Relaxed surfaces of Nb4AlC3 (P63/mmc)

Miller indices refer to the conventional cell with roughly a = 3.1 Å, c = 24.1 Å. A slab's termination, or an adsorbate's site, needn't be the most stable one. Unless it was free, the lattice is the bulk crystal's, which may come from another functional.

A (10-10) slab (8 Al, 24 C and 32 Nb atoms), relaxed in PBEsol:
64
Lattice="3.1213 0 0 0 24.1324 0 0 0 30.0976" pbc="T T F"
Al 0 18.099 7.594
Nb 1.561 15.977 8.577
Nb 1.561 20.222 8.577
C 0 14.705 9.186
C 0 21.494 9.186
Nb 1.561 13.486 10.252
Al 1.561 18.099 10.288
Nb 1.561 22.712 10.252
C 0 12.117 10.965
C 0 24.082 10.965
Nb 0 15.905 11.125
Nb 0 20.294 11.125
Nb 1.561 1.131 11.966
Nb 1.561 10.935 11.966
C 1.561 14.698 11.98
C 1.561 21.5 11.98
C 0 2.591 12.669
C 0 9.475 12.669
Nb 0 13.451 12.877
Al 0 18.099 12.931
Nb 0 22.748 12.877
Nb 1.561 3.705 13.588
Nb 1.561 8.361 13.588
C 1.561 12.079 13.684
C 1.561 24.119 13.684
Nb 1.561 15.883 13.795
Nb 1.561 20.316 13.795
Al 0 6.033 14.417
Nb 0 1.298 14.606
Nb 0 10.768 14.606
C 0 14.703 14.705
C 0 21.495 14.705
C 1.561 2.637 15.392
C 1.561 9.429 15.392
Nb 1.561 13.365 15.491
Nb 1.561 22.834 15.491
Al 1.561 18.099 15.68
Nb 0 3.816 16.303
Nb 0 8.25 16.303
C 0 0.013 16.414
C 0 12.053 16.414
Nb 0 15.771 16.51
Nb 0 20.427 16.51
Nb 1.561 1.385 17.22
Al 1.561 6.033 17.166
Nb 1.561 10.681 17.22
C 1.561 14.657 17.429
C 1.561 21.541 17.429
C 0 2.632 18.118
C 0 9.434 18.118
Nb 0 13.197 18.132
Nb 0 23.001 18.132
Nb 1.561 3.839 18.973
Nb 1.561 8.227 18.973
C 1.561 0.051 19.133
C 1.561 12.015 19.133
Nb 0 1.42 19.846
Al 0 6.033 19.81
Nb 0 10.646 19.846
C 1.561 2.638 20.911
C 1.561 9.428 20.911
Nb 0 3.911 21.52
Nb 0 8.155 21.52
Al 1.561 6.033 22.503

A (10-12) slab (8 Al, 24 C and 32 Nb atoms), relaxed in PBEsol:
64
Lattice="3.1213 0 0 0 24.7305 0 0 0 29.6235" pbc="T T F"
Nb 0 19.708 7.673
C 1.561 20.755 8.51
Al 0 17.115 8.766
Nb 1.561 14.835 9.292
C 0 13.475 9.624
Nb 0 21.698 9.831
Nb 1.561 19.15 10.113
Nb 1.561 12.069 10.409
C 0 10.585 10.818
C 1.561 22.868 10.809
C 0 20.124 11.243
Al 1.561 16.657 11.393
Nb 1.561 9.224 11.563
Nb 0 14.298 11.761
C 0 7.653 11.951
Nb 0 23.814 12.034
C 1.561 12.916 12.329
Nb 1.561 21.165 12.385
Nb 1.561 6.393 12.642
Nb 0 18.606 12.785
C 1.561 0.341 13.012
Nb 0 11.501 12.959
Al 0 3.994 13.054
C 1.561 9.996 13.471
C 0 22.337 13.465
C 1.561 19.551 13.928
Nb 0 1.282 14.102
Nb 0 8.528 14.124
Al 0 16.086 14.103
Nb 1.561 13.679 14.331
C 1.561 7.062 14.627
Nb 1.561 23.42 14.656
C 0 12.35 14.996
Nb 0 20.723 14.967
Nb 0 5.733 15.292
Al 1.561 3.326 15.521
Nb 1.561 10.885 15.5
Nb 1.561 18.131 15.522
C 0 24.592 15.695
C 0 9.416 16.152
C 1.561 21.806 16.159
Al 1.561 15.418 16.569
C 0 19.071 16.612
Nb 1.561 7.911 16.664
Nb 1.561 0.807 16.838
Nb 0 13.019 16.982
Nb 0 22.978 17.239
C 0 6.496 17.294
Nb 1.561 20.329 17.589
C 1.561 11.759 17.673
Nb 1.561 5.115 17.863
Nb 0 10.188 18.06
Al 0 2.756 18.23
C 1.561 24.019 18.381
C 1.561 8.827 18.805
C 0 21.275 18.814
Nb 0 7.343 19.214
Nb 0 0.262 19.51
Nb 1.561 22.445 19.792
C 1.561 5.937 19.999
Nb 0 4.577 20.332
Al 1.561 2.298 20.857
C 0 23.388 21.114
Nb 1.561 24.435 21.95

A (0001) slab (2 Al, 6 C and 8 Nb atoms), relaxed in PBEsol with the first 9 atoms held:
16
Lattice="3.1213 0 0 -1.5606 2.7031 0 0 0 36.6643" pbc="T T F"
Nb 1.561 0.901 12.095
C 0 0 13.423
Nb 0 1.802 14.751
C 1.561 0.901 16.036
Nb 0 0 17.208
Al 0 1.802 19.456
Nb 0 0 21.704
C 1.561 0.901 22.876
Nb 0 1.802 24.161
Al 1.561 0.901 7.401
Nb 0 0 9.638
C 0 1.802 10.809
C 0 0 25.476
Nb 1.561 0.901 26.805
C 0 1.802 28.12
Nb 0 0 29.235

A (10-18) slab (12 Al, 36 C and 48 Nb atoms), relaxed in PBEsol:
96
Lattice="3.1213 0 0 0 32.4037 0 0 0 26.7257" pbc="T T F"
C 0 0.458 7.377
Nb 1.561 8.137 7.888
C 0 9.525 7.872
Al 1.561 21.285 7.866
Nb 1.561 24.152 7.872
Nb 0 30.878 8.001
Nb 1.561 11.116 8.316
C 0 12.648 8.329
C 0 28.759 8.358
Nb 1.561 0.962 8.549
Nb 1.561 14.156 8.699
C 0 15.783 8.675
Nb 0 26.745 8.891
Al 1.561 3.901 8.978
Nb 1.561 17.141 9.017
C 0 24.446 9.196
C 1.561 31.337 9.349
Al 0 19.496 9.521
Nb 0 6.175 9.808
C 1.561 7.662 9.917
Nb 0 22.354 9.889
Nb 1.561 29.139 9.897
Nb 0 9.216 10.17
C 1.561 26.983 10.321
C 1.561 10.837 10.37
Nb 0 12.402 10.643
C 1.561 13.951 10.794
Nb 1.561 24.814 10.771
Nb 0 31.624 10.84
Al 0 2.125 10.865
Nb 0 15.44 10.925
C 1.561 22.654 11.313
C 0 29.567 11.417
Al 1.561 17.722 11.703
Nb 1.561 4.357 11.826
Nb 1.561 20.549 11.833
C 0 5.848 11.917
Nb 0 27.358 11.885
Nb 1.561 7.413 12.117
C 0 25.19 12.347
C 0 8.993 12.377
Nb 1.561 10.572 12.581
C 0 12.151 12.806
Nb 0 23.006 12.819
Nb 1.561 13.639 12.936
Nb 1.561 29.822 12.887
Al 1.561 0.271 12.996
C 0 20.838 13.295
C 1.561 27.734 13.431
Al 0 15.898 13.729
Nb 0 2.529 13.79
Nb 0 18.75 13.839
C 1.561 4.017 13.92
Nb 1.561 25.566 13.907
Nb 0 5.596 14.145
C 1.561 7.175 14.349
C 1.561 23.382 14.378
Nb 0 8.755 14.609
C 1.561 10.321 14.809
Nb 1.561 21.214 14.84
Nb 0 11.811 14.9
Nb 0 28.024 14.893
Al 0 30.85 15.023
C 1.561 19.005 15.309
C 0 25.918 15.413
Nb 1.561 0.728 15.801
C 0 2.217 15.931
Al 1.561 14.044 15.861
Nb 1.561 16.948 15.886
Nb 0 23.758 15.955
Nb 1.561 3.766 16.083
C 0 5.332 16.355
C 0 21.589 16.405
Nb 1.561 6.952 16.556
C 0 8.507 16.808
Nb 0 19.433 16.829
Nb 1.561 26.219 16.837
Nb 1.561 9.994 16.917
Al 1.561 29.076 17.205
C 0 17.235 17.377
C 1.561 24.127 17.53
Al 0 12.267 17.748
Nb 0 31.431 17.708
Nb 1.561 21.827 17.834
Nb 0 2.012 18.027
C 1.561 0.386 18.05
Nb 0 15.207 18.176
C 1.561 3.521 18.397
Nb 0 5.052 18.409
C 1.561 19.813 18.368
Nb 1.561 17.694 18.725
Nb 0 8.031 18.838
C 1.561 6.644 18.854
Nb 0 24.421 18.854
Al 0 27.287 18.859
C 1.561 15.71 19.349

A (10-11) slab (8 Al, 24 C and 32 Nb atoms), relaxed in PBEsol with the first 40 atoms held:
64
Lattice="3.1213 0 0 1.5606 24.2833 0 0 0 30.1998" pbc="T T F"
Al 1.561 17.485 11.617
C 3.121 11.389 11.841
Nb 1.561 22.161 12.141
Nb 3.121 15.151 12.262
C 3.121 1.795 12.579
Nb 1.561 9.969 12.588
Nb 3.121 19.619 12.763
C 1.561 13.886 13.027
C 3.121 23.381 13.184
C 3.121 8.592 13.341
Nb 1.561 2.859 13.605
Nb 3.121 12.509 13.78
C 1.561 20.683 13.788
Nb 1.561 7.327 14.106
Nb 3.121 0.317 14.227
Al 3.121 17.184 14.303
C 1.561 11.088 14.527
Al 3.121 4.993 14.751
Nb 3.121 21.86 14.827
Nb 1.561 14.85 14.948
C 1.561 1.494 15.266
Nb 3.121 9.668 15.275
Nb 1.561 19.318 15.449
C 3.121 13.585 15.713
C 1.561 23.08 15.87
C 1.561 8.291 16.027
Nb 3.121 2.558 16.292
Nb 1.561 12.208 16.466
C 3.121 20.382 16.475
Nb 3.121 7.026 16.792
Nb 1.561 0.016 16.914
Al 1.561 16.883 16.99
C 3.121 10.788 17.213
Al 1.561 4.692 17.437
Nb 1.561 21.559 17.513
Nb 3.121 14.549 17.635
C 3.121 1.193 17.952
Nb 1.561 9.367 17.961
C 1.561 13.284 18.4
C 3.121 22.779 18.557
Nb 3.121 20.228 7.649
C 1.561 21.374 8.36
Al 3.121 17.685 9.028
Nb 3.121 22.456 9.581
Nb 1.561 15.418 9.748
Nb 1.561 19.904 10.09
C 3.121 14.099 10.243
C 1.561 23.724 10.462
C 3.121 21.006 11.109
Nb 1.561 12.808 11.215
Nb 1.561 0.479 11.628
C 3.121 8.023 18.716
Nb 1.561 2.279 18.943
Nb 3.121 11.787 19.042
Nb 1.561 6.724 19.436
Nb 1.561 24.041 19.489
Al 3.121 4.41 20.022
C 1.561 10.517 19.954
Nb 3.121 9.072 20.543
C 1.561 0.839 20.703
Nb 3.121 2.047 21.453
C 1.561 7.737 21.478
Nb 3.121 6.394 21.935
Al 1.561 4.117 22.613

A (10-13) slab (8 Al, 24 C and 32 Nb atoms), relaxed in PBEsol with the first 26 atoms held:
64
Lattice="3.1213 0 0 1.5606 25.4584 0 0 0 27.5121" pbc="T T F"
Al 1.561 1.988 11.443
C 3.121 11.045 11.635
Nb 1.561 9.54 12.08
Nb 3.121 24.741 12.435
C 3.121 7.994 12.511
Nb 3.121 19.32 12.515
Nb 1.561 22.126 12.507
Nb 1.561 16.704 12.586
Nb 1.561 6.447 12.942
C 3.121 4.942 13.386
Al 1.561 13.999 13.578
Nb 3.121 11.581 13.716
C 3.121 17.528 13.814
C 1.561 20.292 13.792
C 3.121 23.057 13.77
Nb 1.561 3.545 13.867
Al 3.121 1.127 14.005
C 1.561 10.184 14.197
Nb 3.121 8.679 14.642
Nb 1.561 23.88 14.997
C 1.561 7.133 15.073
Nb 3.121 15.843 15.149
Nb 1.561 18.459 15.077
Nb 3.121 21.264 15.069
Nb 3.121 5.586 15.504
C 1.561 4.081 15.949
Nb 1.561 18.466 7.533
Nb 3.121 21.086 7.607
Al 1.561 15.685 8.521
C 1.561 22.052 8.613
C 3.121 19.227 8.675
Nb 3.121 13.287 8.779
C 1.561 11.888 8.976
Nb 3.121 10.392 9.626
C 1.561 8.857 9.892
Nb 1.561 20.176 9.964
Nb 3.121 22.879 10.042
Nb 3.121 17.535 10.054
Nb 3.121 7.416 10.502
C 1.561 5.801 10.733
Al 3.121 14.884 11.045
Nb 1.561 12.463 11.177
C 3.121 21.166 11.226
C 1.561 23.983 11.155
Nb 3.121 4.474 11.31
C 1.561 18.392 11.261
Al 3.121 13.034 16.089
C 1.561 16.628 16.147
Nb 1.561 10.64 16.276
C 1.561 22.173 16.322
Nb 3.121 2.669 16.414
C 3.121 19.444 16.363
Al 1.561 0.245 16.549
C 3.121 9.315 16.851
Nb 1.561 7.708 17.082
Nb 1.561 20.428 17.506
Nb 3.121 23.038 17.552
C 3.121 6.277 17.694
Nb 1.561 4.748 17.955
C 3.121 3.267 18.616
Nb 1.561 1.876 18.812
C 3.121 21.233 18.927
Al 1.561 24.972 19.049
Nb 1.561 22.195 19.868

A (10-15) slab (10 Al, 30 C and 40 Nb atoms), relaxed in PBEsol with the first 26 atoms held:
80
Lattice="3.1213 0 0 1.5606 27.6593 0 0 0 26.0812" pbc="T T F"
Al 1.561 4.823 11.124
Nb 3.121 10.249 11.065
C 1.561 8.688 11.223
Nb 1.561 27.057 11.184
Nb 3.121 7.225 11.437
Nb 1.561 1.982 11.598
C 3.121 22.297 11.616
C 1.561 25.018 12.107
C 1.561 0.079 12.598
Nb 3.121 20.394 12.616
Nb 1.561 15.151 12.777
C 3.121 13.688 12.991
Nb 1.561 22.978 13.03
Nb 1.561 12.127 13.149
Al 3.121 17.552 13.09
C 3.121 10.528 13.286
Nb 1.561 8.928 13.423
Al 3.121 3.503 13.483
Nb 3.121 25.736 13.542
C 3.121 7.367 13.581
Nb 1.561 5.904 13.795
Nb 3.121 0.661 13.956
C 1.561 20.976 13.974
C 3.121 23.697 14.465
Nb 1.561 19.074 14.974
C 1.561 26.417 14.956
C 1.561 27.504 7.534
C 1.561 2.705 8.004
Nb 3.121 23.035 7.988
C 3.121 16.319 8.18
Nb 1.561 17.725 8.251
Al 3.121 20.113 8.438
Nb 1.561 25.733 8.421
C 3.121 13.179 8.517
Nb 1.561 14.73 8.542
Nb 1.561 0.679 8.647
Al 3.121 6.221 8.834
C 3.121 10.034 8.764
Nb 1.561 11.653 8.831
Nb 3.121 3.269 9.122
Nb 1.561 8.627 9.098
C 1.561 23.58 9.223
C 3.121 26.339 9.752
C 3.121 1.424 10.217
Nb 1.561 21.662 10.282
Nb 3.121 16.474 10.448
C 1.561 14.988 10.624
Nb 3.121 24.282 10.671
Nb 3.121 13.443 10.815
Al 1.561 18.881 10.77
C 1.561 11.857 10.905
Nb 3.121 13.82 15.118
C 1.561 12.355 15.346
Nb 3.121 21.712 15.418
Nb 3.121 10.803 15.486
Al 1.561 16.225 15.522
C 1.561 9.195 15.66
Al 1.561 2.169 15.812
Nb 3.121 7.61 15.754
Nb 1.561 24.416 15.903
C 1.561 6.065 15.952
Nb 3.121 4.58 16.125
Nb 3.121 27.038 16.297
C 3.121 19.646 16.381
C 1.561 22.412 16.883
C 3.121 25.117 17.364
Nb 1.561 12.426 17.463
Nb 3.121 17.793 17.531
Nb 1.561 9.404 17.732
Al 3.121 14.86 17.726
Nb 1.561 20.319 17.692
C 3.121 11.023 17.801
Nb 1.561 6.326 18.031
Al 3.121 0.932 18.138
C 3.121 7.877 18.054
Nb 3.121 23.092 18.114
Nb 1.561 3.326 18.326
C 3.121 4.733 18.394
C 1.561 18.497 18.599
Nb 1.561 25.711 18.608

A (10-16) slab (10 Al, 30 C and 40 Nb atoms), relaxed in PBEsol with the first 32 atoms held:
80
Lattice="3.1213 0 0 0 29.076 0 0 0 25.6615" pbc="T T F"
C 0 27.224 10.717
Nb 1.561 22.445 10.762
C 1.561 20.373 11.541
Nb 0 25.153 11.496
Al 1.561 1.489 11.877
Nb 0 13.156 12.119
Nb 1.561 27.694 12.119
Nb 0 10.112 12.244
C 1.561 11.681 12.213
C 1.561 5.333 12.289
Nb 0 6.902 12.258
C 1.561 8.507 12.251
C 0 23.045 12.251
Nb 0 3.858 12.383
Nb 1.561 18.396 12.383
Al 1.561 15.525 12.625
Nb 0 20.937 13.006
C 1.561 25.716 12.961
Nb 1.561 23.645 13.74
C 0 18.865 13.785
Al 0 29.057 14.121
Nb 1.561 11.648 14.362
Nb 0 26.186 14.362
C 0 3.825 14.532
Nb 1.561 5.394 14.501
C 0 6.999 14.494
Nb 1.561 8.604 14.488
C 0 10.173 14.457
C 1.561 21.537 14.494
Nb 1.561 2.35 14.627
Nb 0 16.888 14.627
Al 0 14.017 14.868
Al 1.561 4.469 7.503
C 1.561 14.689 7.633
C 1.561 8.367 7.707
C 1.561 11.528 7.714
Nb 1.561 1.548 7.808
Nb 0 16.086 7.815
Nb 0 6.945 7.93
Nb 0 9.979 7.911
Nb 0 13.072 7.863
C 0 25.933 7.908
Nb 1.561 21.422 7.984
Al 1.561 18.459 8.195
C 1.561 28.805 8.508
Nb 0 24.082 8.629
Nb 1.561 26.646 9.116
C 0 21.866 9.264
Al 0 2.983 9.621
Nb 0 0.128 9.917
Nb 1.561 14.663 9.907
C 0 6.843 10.045
Nb 1.561 8.405 10.033
C 0 10.023 9.993
Nb 1.561 11.61 10.027
C 0 13.167 9.956
C 1.561 24.561 10.004
Nb 1.561 5.362 10.156
Nb 0 19.863 10.163
Al 0 17.041 10.418
C 0 24.217 15.239
Nb 1.561 19.494 15.286
Nb 0 22.116 15.931
C 1.561 17.361 16.074
Al 1.561 27.657 16.309
Nb 0 3.946 16.647
Nb 0 7.035 16.592
Nb 0 10.068 16.577
Nb 1.561 24.576 16.593
Nb 0 0.94 16.727
C 1.561 5.487 16.794
C 1.561 8.641 16.8
C 0 20.068 16.808
C 1.561 2.338 16.895
Al 1.561 12.475 17.03
Nb 1.561 15.421 17.051
Nb 0 17.927 17.432
C 1.561 22.668 17.4
Nb 1.561 20.731 18.037
C 0 16.029 18.175

A (10-14) slab (10 Al, 30 C and 40 Nb atoms), relaxed in PBEsol:
80
Lattice="3.1213 0 0 0 26.4439 0 0 0 27.7425" pbc="T T F"
Nb 0 18.415 7.481
Nb 1.561 20.966 7.715
Al 0 15.689 8.239
Nb 1.561 13.332 8.304
C 0 11.93 8.356
C 1.561 19.086 8.695
Nb 1.561 10.38 8.837
C 0 21.841 8.767
C 0 8.838 8.924
C 1.561 24.653 9.182
C 0 5.723 9.409
Nb 1.561 7.343 9.356
Al 0 1.908 9.784
Nb 1.561 4.35 9.853
Nb 1.561 17.349 9.97
Nb 0 19.952 10.054
Nb 1.561 22.768 10.123
Nb 0 25.363 10.231
Nb 0 12.268 10.607
Al 1.561 14.656 10.734
C 1.561 10.808 10.894
Nb 0 9.289 11.199
C 0 18.093 11.241
C 1.561 7.716 11.404
C 1.561 20.856 11.363
C 0 23.63 11.487
Nb 0 6.129 11.691
C 1.561 4.6 11.958
Al 1.561 0.724 12.061
Nb 0 3.16 12.299
Nb 0 16.311 12.458
Nb 1.561 18.928 12.565
Nb 0 21.736 12.674
Nb 1.561 24.362 12.802
Nb 1.561 11.165 13.028
Al 0 13.566 13.183
C 0 9.708 13.344
Nb 1.561 8.147 13.606
C 1.561 17.05 13.743
C 0 6.59 13.871
C 0 19.812 13.871
C 1.561 22.575 13.999
Nb 1.561 5.034 14.136
C 0 3.473 14.399
Al 0 26.058 14.56
Nb 1.561 2.016 14.714
Nb 1.561 15.263 14.94
Nb 0 17.889 15.069
Nb 1.561 20.697 15.178
Nb 0 23.314 15.285
Nb 0 10.021 15.443
Al 1.561 12.457 15.682
C 1.561 8.581 15.784
Nb 0 7.051 16.052
C 1.561 5.465 16.338
C 0 15.994 16.255
C 1.561 18.769 16.379
Nb 0 3.892 16.543
C 0 21.532 16.502
C 1.561 2.373 16.849
Al 1.561 24.969 17.008
Nb 0 0.913 17.136
Nb 0 14.262 17.512
Nb 1.561 16.857 17.619
Nb 0 19.673 17.688
Nb 1.561 22.276 17.773
Nb 1.561 8.831 17.89
Al 0 11.273 17.958
C 0 7.458 18.334
Nb 1.561 5.838 18.387
C 1.561 14.971 18.56
C 0 4.343 18.818
Nb 1.561 2.801 18.906
C 0 17.784 18.976
C 1.561 20.539 19.047
C 0 1.251 19.386
Nb 1.561 26.292 19.438
Al 0 23.936 19.504
Nb 1.561 18.659 20.027
Nb 0 21.21 20.261

A (10-17) slab (10 Al, 30 C and 40 Nb atoms), relaxed in PBEsol with the first 27 atoms held:
80
Lattice="3.1213 0 0 1.5606 30.666 0 0 0 25.2387" pbc="T T F"
Nb 1.561 14.432 10.691
C 3.121 24.718 10.741
C 3.121 16 10.775
Nb 1.561 17.478 10.789
Nb 1.561 29.487 11.046
Nb 3.121 22.684 11.436
Al 3.121 19.803 11.467
C 1.561 27.33 11.644
Al 1.561 4.192 11.822
Nb 1.561 1.311 11.853
Nb 1.561 25.173 12.243
Nb 3.121 6.517 12.5
C 1.561 7.995 12.514
C 3.121 29.943 12.548
Nb 3.121 9.562 12.597
C 1.561 11.163 12.708
Nb 3.121 12.765 12.819
C 1.561 14.332 12.902
Nb 3.121 15.81 12.916
C 1.561 23.05 12.868
Nb 3.121 27.82 13.173
Al 1.561 18.135 13.594
Nb 1.561 21.016 13.563
C 3.121 25.662 13.772
Al 3.121 2.524 13.949
Nb 1.561 30.309 13.98
Nb 3.121 23.505 14.37
C 1.561 30.449 7.511
Al 1.561 7.475 7.678
Nb 1.561 4.537 7.76
C 1.561 11.349 8.166
Nb 1.561 28.566 8.194
C 1.561 2.666 8.317
Nb 3.121 9.916 8.285
C 1.561 14.501 8.394
Nb 3.121 12.942 8.482
C 1.561 17.652 8.525
Nb 3.121 16.028 8.658
C 1.561 26.355 8.702
Nb 1.561 0.454 8.769
Nb 3.121 19.032 8.8
Al 1.561 21.345 9.402
Nb 1.561 24.438 9.35
C 3.121 29.004 9.524
Nb 3.121 2.966 9.749
Al 3.121 5.839 9.68
Nb 3.121 26.851 10.141
C 3.121 0.945 10.383
Nb 1.561 8.178 10.389
C 3.121 9.665 10.388
Nb 1.561 11.225 10.489
C 3.121 12.844 10.562
Nb 1.561 4.854 14.614
C 3.121 6.353 14.661
Nb 1.561 7.912 14.702
C 1.561 28.269 14.714
C 3.121 9.494 14.851
Nb 1.561 11.11 14.926
C 3.121 12.667 15.028
Nb 1.561 14.154 15.029
C 3.121 21.379 15.03
Nb 1.561 26.1 15.247
Nb 3.121 19.334 15.691
Al 3.121 16.488 15.754
Al 1.561 0.967 16.026
C 1.561 23.97 15.953
Nb 3.121 28.51 16.088
Nb 1.561 21.786 16.432
Nb 3.121 3.298 16.61
C 3.121 26.537 16.748
Nb 3.121 6.308 16.759
C 1.561 4.682 16.881
Nb 3.121 9.393 16.93
C 1.561 7.835 17.016
Nb 3.121 12.423 17.131
C 1.561 19.734 17.099
C 1.561 10.988 17.248
Nb 3.121 24.552 17.228
Al 1.561 14.867 17.745
Nb 1.561 17.832 17.678

A (10-16) slab (10 Al, 30 C and 40 Nb atoms), relaxed in PBEsol:
80
Lattice="3.1213 0 0 0 29.076 0 0 0 25.2634" pbc="T T F"
Nb 1.561 0.499 7.582
C 0 24.846 7.59
Al 0 5.987 7.842
C 0 16.165 7.976
Nb 0 3.137 8.123
C 0 9.863 8.09
C 0 13.017 8.084
Nb 1.561 17.562 8.146
Nb 1.561 14.559 8.225
C 1.561 27.694 8.195
Nb 1.561 8.448 8.317
Nb 1.561 11.476 8.289
Nb 0 23.039 8.294
Al 0 19.928 8.536
Nb 1.561 25.589 8.805
C 0 1.173 8.859
C 1.561 23.431 9.643
Nb 0 28.155 9.71
Al 1.561 4.496 10.003
Nb 1.561 1.644 10.315
C 1.561 14.67 10.318
Nb 0 16.166 10.252
C 1.561 8.349 10.433
Nb 0 9.908 10.416
C 1.561 11.525 10.368
Nb 0 13.112 10.399
C 0 26.087 10.392
Nb 0 6.863 10.536
Nb 1.561 21.402 10.475
Al 1.561 18.548 10.741
Nb 0 23.996 11.107
C 1.561 28.745 11.155
C 0 21.895 11.872
Nb 1.561 26.646 11.916
Al 0 2.998 12.295
Nb 1.561 14.675 12.48
Nb 0 0.133 12.57
C 0 10.015 12.632
Nb 1.561 11.606 12.608
C 0 13.194 12.596
C 1.561 24.553 12.632
C 0 6.835 12.667
Nb 1.561 8.423 12.655
Nb 0 19.897 12.694
Nb 1.561 5.354 12.783
Al 0 17.031 12.968
Nb 1.561 22.459 13.347
C 0 27.21 13.392
C 1.561 20.36 14.108
Nb 0 25.11 14.157
Al 1.561 1.481 14.523
Nb 0 13.166 14.727
Nb 0 10.121 14.847
C 1.561 11.68 14.831
Nb 1.561 27.703 14.788
C 1.561 5.36 14.945
Nb 0 6.917 14.864
C 1.561 8.505 14.895
Nb 1.561 18.385 14.948
C 0 23.018 14.871
Nb 0 3.863 15.011
Al 1.561 15.533 15.261
Nb 0 20.951 15.554
C 1.561 25.675 15.62
C 0 18.857 16.404
Nb 1.561 23.516 16.458
Al 0 0.102 16.727
Nb 1.561 11.581 16.947
Nb 1.561 5.471 17.039
Nb 1.561 8.553 16.974
Nb 0 26.066 16.969
Nb 1.561 2.468 17.118
Nb 0 16.893 17.141
C 1.561 21.412 17.069
C 0 7.013 17.179
C 0 10.166 17.174
C 0 3.864 17.288
Al 0 14.042 17.421
Nb 1.561 19.53 17.681
C 0 24.259 17.673

A (10-19) slab (12 Al, 36 C and 48 Nb atoms), relaxed in PBEsol with the first 34 atoms held:
96
Lattice="3.1213 0 0 1.5606 34.2669 0 0 0 26.0336" pbc="T T F"
Nb 3.121 18.839 11.029
C 1.561 30.429 11.197
Nb 1.561 7.751 11.366
Nb 1.561 28.214 11.523
C 3.121 9.216 11.563
Nb 1.561 10.761 11.841
C 1.561 26.029 11.88
Nb 1.561 0.747 11.981
Al 1.561 21.062 11.99
C 3.121 12.336 12.149
Al 1.561 3.609 12.308
Nb 1.561 23.925 12.317
C 3.121 32.909 12.418
Nb 1.561 13.911 12.458
C 3.121 15.456 12.735
Nb 3.121 30.725 12.775
Nb 1.561 16.92 12.933
C 3.121 28.51 13.101
Nb 3.121 5.832 13.269
Nb 3.121 26.295 13.427
C 1.561 7.297 13.467
Nb 3.121 8.841 13.744
C 3.121 24.11 13.784
Al 3.121 19.143 13.894
Nb 1.561 33.094 13.884
C 1.561 10.417 14.053
Al 3.121 1.69 14.211
Nb 3.121 22.006 14.221
C 1.561 30.99 14.322
Nb 3.121 11.992 14.361
C 1.561 13.536 14.639
Nb 1.561 28.805 14.679
Nb 3.121 15.001 14.836
C 1.561 26.591 15.005
C 1.561 34.026 7.478
Nb 1.561 11.703 7.637
C 3.121 13.09 7.685
Nb 1.561 32.074 7.923
C 1.561 29.807 8.141
Nb 1.561 14.653 8.205
Nb 1.561 4.453 8.324
C 3.121 16.189 8.292
Nb 1.561 27.84 8.539
C 1.561 2.528 8.639
Al 1.561 7.362 8.554
Nb 1.561 17.679 8.731
Al 1.561 24.292 8.719
Nb 1.561 0.276 8.812
C 3.121 19.311 8.801
Nb 1.561 20.655 9.226
C 3.121 32.345 9.292
Nb 3.121 9.656 9.46
C 1.561 11.128 9.647
Nb 3.121 30.128 9.643
C 3.121 27.938 9.937
Nb 3.121 12.666 9.971
Nb 3.121 2.646 10.101
C 1.561 14.272 10.246
Al 3.121 22.749 10.21
Al 3.121 5.51 10.392
Nb 3.121 25.829 10.413
C 3.121 0.56 10.472
Nb 3.121 15.818 10.583
C 1.561 17.361 10.811
Nb 1.561 32.64 10.854
Nb 1.561 3.903 15.161
C 3.121 5.385 15.389
Nb 1.561 24.411 15.395
Nb 1.561 6.932 15.617
C 1.561 22.199 15.73
Al 1.561 17.237 15.824
Nb 3.121 31.178 15.8
C 3.121 8.478 15.954
Al 3.121 34.261 16.007
Nb 1.561 20.08 16.118
Nb 1.561 10.084 16.232
C 3.121 29.059 16.268
Nb 3.121 26.854 16.534
C 3.121 11.626 16.556
Nb 1.561 13.101 16.742
Nb 3.121 2.091 16.974
C 3.121 24.655 16.998
Nb 3.121 22.414 17.171
C 1.561 3.439 17.39
Nb 3.121 5.069 17.466
Al 1.561 32.702 17.483
C 3.121 20.299 17.57
Al 3.121 15.39 17.664
Nb 1.561 29.133 17.658
C 1.561 6.557 17.908
Nb 3.121 18.335 17.897
Nb 3.121 8.095 17.995
C 1.561 27.117 18.079
Nb 1.561 25.085 18.328
C 1.561 9.659 18.516
Nb 3.121 11.046 18.564
